Relaxed structures: F-43m SiC(110) on Fd-3m Ge(100)

6 cells of SiC(110) on 5 of Ge(100), with [1-10] along [01-3]; the film is strained by +2.8% and −3.1% in the plane and −0.5% along its normal. The learned potential PET-MAD placed the film on the substrate, for up to three pairs of terminations. DFT then relaxed up to 6 Å on each side of the interface, with the rest of the substrate held and the rest of the film rigid, and the same atoms of each slab alone.

The interface (72 C, 80 Ge, 10 H and 72 Si atoms), relaxed in r2SCAN+rVV10:
234
Lattice="4.0008 8.0016 0 -8.0016 4.0008 0 0 0 53.76" pbc="T T F"
H -2.807 2.016 6.593
H -1.188 2.007 6.598
H -6.807 6.016 6.593
H -5.189 6.008 6.598
H -2.807 6.016 6.593
H -1.188 6.008 6.598
H 1.194 6.016 6.593
H 2.812 6.008 6.598
H -2.807 10.017 6.593
H -1.188 10.009 6.598
Ge -3.996 2.009 7.538
Ge 0.005 2.009 7.538
Ge -3.996 6.01 7.538
Ge 0.005 6.01 7.538
Ge -3.996 10.011 7.538
Ge 0.003 0.008 8.915
Ge -3.997 4.009 8.915
Ge 0.003 4.009 8.915
Ge -3.997 8.01 8.915
Ge 0.003 8.01 8.915
Ge -5.998 4.005 10.324
Ge -1.997 4.005 10.324
Ge 2.004 4.005 10.324
Ge -1.997 8.006 10.324
Ge 2.004 8.006 10.324
Ge -1.999 2.005 11.745
Ge -6 6.005 11.745
Ge -1.999 6.005 11.745
Ge 2.001 6.005 11.745
Ge -2 10.006 11.745
Ge -4.001 2 13.162
Ge 0 2 13.162
Ge -4.001 6.001 13.162
Ge 0 6.001 13.162
Ge -4.001 10.002 13.162
Ge 0 0 14.576
Ge -4.001 4.001 14.576
Ge 0 4.001 14.576
Ge -4.001 8.002 14.576
Ge 0 8.002 14.576
Ge -6.001 4.001 15.991
Ge -2 4.001 15.991
Ge 2 4.001 15.991
Ge -2 8.002 15.991
Ge 2 8.002 15.991
Ge -2 2 17.405
Ge -6.001 6.001 17.405
Ge -2 6.001 17.405
Ge 2 6.001 17.405
Ge -2 10.002 17.405
Ge -4.001 2 18.82
Ge 0 2 18.82
Ge -4.001 6.001 18.82
Ge 0 6.001 18.82
Ge -4.001 10.002 18.82
Ge 0 0 20.234
Ge -4.001 4.001 20.234
Ge 0 4.001 20.234
Ge -4.001 8.002 20.234
Ge 0 8.002 20.234
Ge -6.001 4.001 21.649
Ge -2 4.001 21.649
Ge 2 4.001 21.649
Ge -2 8.002 21.649
Ge 2 8.002 21.649
Ge -2 2 23.063
Ge -6.001 6.001 23.063
Ge -2 6.001 23.063
Ge 2 6.001 23.063
Ge -2 10.002 23.063
Ge -3.993 6.064 24.387
Ge -0.016 2.013 24.498
Ge 0.008 5.978 24.451
Ge -0.003 9.92 24.529
Ge -4.003 10.023 24.526
Ge -4.063 4.079 25.709
Ge 0.021 4.036 25.914
Ge -3.974 7.951 25.915
Ge -0.013 0.04 25.951
Ge 0.063 7.837 26.008
Ge -2.123 4.066 27.147
Ge -5.954 4.195 27.237
Ge -5.966 7.9 27.325
Ge -1.997 7.848 27.406
Ge 2.075 7.963 27.53
Ge -1.385 10.042 28.255
Ge -2.931 2.129 28.431
Ge 2.382 5.793 28.884
Ge -2.551 5.63 29.003
Ge -6.747 6.144 29.061
C -1.149 4.957 30.348
C -4.002 9.548 30.271
Si -2.357 10.512 30.316
C -2.414 2.247 30.366
Si -0.775 3.111 30.392
C -6.488 4.359 30.414
Si 0.489 5.874 30.422
C -5.316 6.856 30.435
C 0.119 7.641 30.435
Si -3.691 7.707 30.384
Si -4.783 5.108 30.487
Si 1.664 8.449 30.579
Si -0.91 8.13 31.844
C -1.261 9.969 31.839
Si -3.543 2.75 31.855
Si -7.496 4.78 31.918
Si -2.146 5.424 31.917
C -2.577 7.261 31.868
C 2.85 7.899 31.882
Si -4.889 10.05 31.9
C 0.116 2.605 31.968
C -3.802 4.574 31.956
C 1.441 5.252 31.958
Si -6.231 7.426 31.958
C -2.561 2.246 33.412
C 0.089 7.609 33.43
Si -3.539 7.754 33.438
Si 1.779 8.413 33.439
C -3.871 9.591 33.422
Si -2.201 10.435 33.418
Si -0.888 3.092 33.458
C -6.536 4.268 33.457
C -1.206 4.933 33.464
Si -4.857 5.086 33.461
Si 0.458 5.77 33.459
C -5.207 6.925 33.461
C 0.115 2.592 34.978
Si -3.543 2.746 34.963
C -3.873 4.586 34.981
Si -7.535 4.756 34.973
C 1.457 5.263 34.979
Si -2.205 5.424 34.979
C -2.546 7.26 34.967
Si -6.208 7.424 34.98
C 2.79 7.923 34.959
Si -0.872 8.092 34.968
C -1.219 9.929 34.96
Si -4.867 10.084 34.964
C -2.548 2.256 36.501
Si -0.871 3.084 36.501
C -6.549 4.256 36.501
C -1.215 4.923 36.501
Si -4.872 5.085 36.501
Si 0.462 5.751 36.501
C -5.216 6.923 36.501
C 0.119 7.59 36.501
Si -3.539 7.752 36.501
Si 1.796 8.418 36.501
C -3.882 9.591 36.501
Si -2.205 10.419 36.501
C 0.119 2.589 38.031
Si -3.539 2.751 38.031
C -3.882 4.59 38.031
Si -7.54 4.751 38.031
C 1.452 5.256 38.031
Si -2.205 5.418 38.031
C -2.548 7.257 38.031
Si -6.206 7.418 38.031
C 2.786 7.924 38.031
Si -0.871 8.085 38.031
C -1.215 9.924 38.031
Si -4.872 10.085 38.031
C -2.548 2.256 39.561
Si -0.871 3.084 39.561
C -6.549 4.256 39.561
C -1.215 4.923 39.561
Si -4.872 5.085 39.561
Si 0.462 5.751 39.561
C -5.216 6.923 39.561
C 0.119 7.59 39.561
Si -3.539 7.752 39.561
Si 1.796 8.418 39.561
C -3.882 9.591 39.561
Si -2.205 10.419 39.561
C 0.119 2.589 41.09
Si -3.539 2.751 41.09
C -3.882 4.59 41.09
Si -7.54 4.751 41.09
C 1.452 5.256 41.09
Si -2.205 5.418 41.09
C -2.548 7.257 41.09
Si -6.206 7.418 41.09
C 2.786 7.924 41.09
Si -0.871 8.085 41.09
C -1.215 9.924 41.09
Si -4.872 10.085 41.09
C -2.545 2.255 42.615
Si -0.869 3.084 42.619
C -6.546 4.256 42.615
C -1.212 4.922 42.615
Si -4.87 5.084 42.619
Si 0.465 5.751 42.619
C -5.212 6.923 42.615
C 0.122 7.59 42.615
Si -3.536 7.752 42.619
Si 1.798 8.418 42.619
C -3.879 9.59 42.615
Si -2.203 10.419 42.619
C 0.115 2.592 44.15
Si -3.542 2.753 44.123
C -3.886 4.593 44.15
Si -7.543 4.753 44.123
C 1.448 5.26 44.15
Si -2.208 5.42 44.123
C -2.552 7.26 44.15
Si -6.209 7.421 44.123
C 2.782 7.927 44.15
Si -0.875 8.088 44.123
C -1.219 9.927 44.15
Si -4.875 10.088 44.123
C -2.528 2.244 45.684
Si -0.874 3.083 45.726
C -6.529 4.244 45.684
C -1.195 4.911 45.684
Si -4.874 5.084 45.726
Si 0.46 5.75 45.726
C -5.195 6.911 45.684
C 0.139 7.578 45.684
Si -3.541 7.751 45.726
Si 1.794 8.418 45.726
C -3.862 9.578 45.684
Si -2.207 10.418 45.726
Si 0.258 0.852 46.93
Si -3.743 2.852 46.93
Si 1.592 3.519 46.93
Si -2.409 5.519 46.93
Si 2.925 6.186 46.93
Si -1.076 8.187 46.93
C 0.145 2.575 47.18
C -3.856 4.576 47.18
C 1.478 5.242 47.18
C -2.523 7.243 47.18
C 2.812 7.91 47.18
C -1.189 9.91 47.18

The strained slab of F-43m SiC(110) alone (72 C and 72 Si atoms), relaxed in r2SCAN+rVV10:
144
Lattice="4.0008 8.0016 0 -8.0016 4.0008 0 0 0 30.24" pbc="T T F"
C -2.514 2.224 6.729
C -6.515 4.224 6.729
C -1.181 4.891 6.729
C -5.181 6.892 6.729
C 0.153 7.558 6.729
C -3.848 9.559 6.729
Si -1.049 3.158 6.961
Si -5.05 5.159 6.961
Si 0.284 5.825 6.961
Si -3.716 7.826 6.961
Si 1.618 8.493 6.961
Si -2.383 10.493 6.961
C 0.15 2.558 8.223
Si -3.53 2.732 8.179
C -3.851 4.559 8.222
Si -7.531 4.732 8.179
C 1.484 5.226 8.223
Si -2.196 5.399 8.179
C -2.517 7.226 8.223
Si -6.198 7.399 8.179
C 2.818 7.893 8.222
Si -0.863 8.066 8.179
C -1.183 9.893 8.222
Si -4.864 10.066 8.179
C -2.553 2.243 9.764
Si -0.876 3.072 9.78
C -6.553 4.244 9.764
C -1.219 4.91 9.765
Si -4.877 5.073 9.78
Si 0.458 5.739 9.781
C -5.22 6.912 9.764
C 0.115 7.578 9.765
Si -3.544 7.74 9.78
Si 1.791 8.406 9.78
C -3.886 9.578 9.764
Si -2.21 10.407 9.78
C 0.126 2.571 11.296
Si -3.531 2.733 11.291
C -3.875 4.572 11.296
Si -7.532 4.734 11.291
C 1.46 5.239 11.296
Si -2.198 5.401 11.291
C -2.541 7.239 11.295
Si -6.199 7.401 11.292
C 2.793 7.906 11.296
Si -0.864 8.068 11.291
C -1.208 9.907 11.295
Si -4.865 10.068 11.291
C -2.544 2.24 12.826
Si -0.867 3.068 12.826
C -6.545 4.24 12.826
C -1.211 4.907 12.826
Si -4.868 5.069 12.826
Si 0.466 5.735 12.826
C -5.211 6.908 12.826
C 0.123 7.574 12.826
Si -3.534 7.736 12.826
Si 1.8 8.403 12.826
C -3.878 9.575 12.826
Si -2.201 10.403 12.826
C 0.123 2.574 14.355
Si -3.534 2.735 14.356
C -3.878 4.574 14.355
Si -7.535 4.735 14.356
C 1.457 5.241 14.355
Si -2.201 5.402 14.356
C -2.544 7.241 14.355
Si -6.202 7.402 14.356
C 2.79 7.908 14.355
Si -0.867 8.069 14.356
C -1.211 9.908 14.355
Si -4.868 10.07 14.356
C -2.544 2.24 15.885
Si -0.867 3.068 15.885
C -6.545 4.24 15.885
C -1.211 4.907 15.885
Si -4.868 5.069 15.885
Si 0.466 5.735 15.885
C -5.211 6.908 15.885
C 0.123 7.574 15.885
Si -3.534 7.736 15.885
Si 1.8 8.403 15.885
C -3.878 9.575 15.885
Si -2.201 10.403 15.885
C 0.123 2.574 17.415
Si -3.534 2.735 17.415
C -3.878 4.574 17.415
Si -7.535 4.735 17.415
C 1.457 5.241 17.415
Si -2.201 5.402 17.415
C -2.544 7.241 17.415
Si -6.202 7.402 17.415
C 2.79 7.908 17.415
Si -0.867 8.069 17.415
C -1.211 9.908 17.415
Si -4.868 10.07 17.415
C -2.541 2.239 18.939
Si -0.865 3.068 18.943
C -6.542 4.24 18.939
C -1.207 4.907 18.939
Si -4.866 5.069 18.943
Si 0.469 5.735 18.943
C -5.208 6.907 18.939
C 0.126 7.574 18.939
Si -3.532 7.736 18.943
Si 1.802 8.403 18.943
C -3.875 9.574 18.939
Si -2.199 10.403 18.943
Si -3.538 2.737 20.447
Si -7.538 4.738 20.447
Si -2.204 5.404 20.447
Si -6.205 7.405 20.447
Si -0.87 8.072 20.447
Si -4.871 10.072 20.447
C 0.119 2.576 20.474
C -3.882 4.577 20.474
C 1.453 5.244 20.474
C -2.548 7.244 20.474
C 2.786 7.911 20.474
C -1.215 9.911 20.474
C -2.524 2.228 22.009
C -6.525 4.228 22.009
C -1.19 4.895 22.009
C -5.191 6.895 22.009
C 0.143 7.562 22.009
C -3.858 9.563 22.009
Si -0.869 3.067 22.05
Si -4.87 5.068 22.05
Si 0.464 5.735 22.05
Si -3.537 7.735 22.05
Si 1.798 8.402 22.05
Si -2.203 10.402 22.05
Si 0.262 0.836 23.255
Si -3.739 2.836 23.255
Si 1.596 3.503 23.255
Si -2.405 5.504 23.255
Si 2.929 6.17 23.255
Si -1.071 8.171 23.255
C 0.149 2.559 23.505
C -3.852 4.56 23.505
C 1.482 5.227 23.505
C -2.518 7.227 23.505
C 2.816 7.894 23.505
C -1.185 9.894 23.505
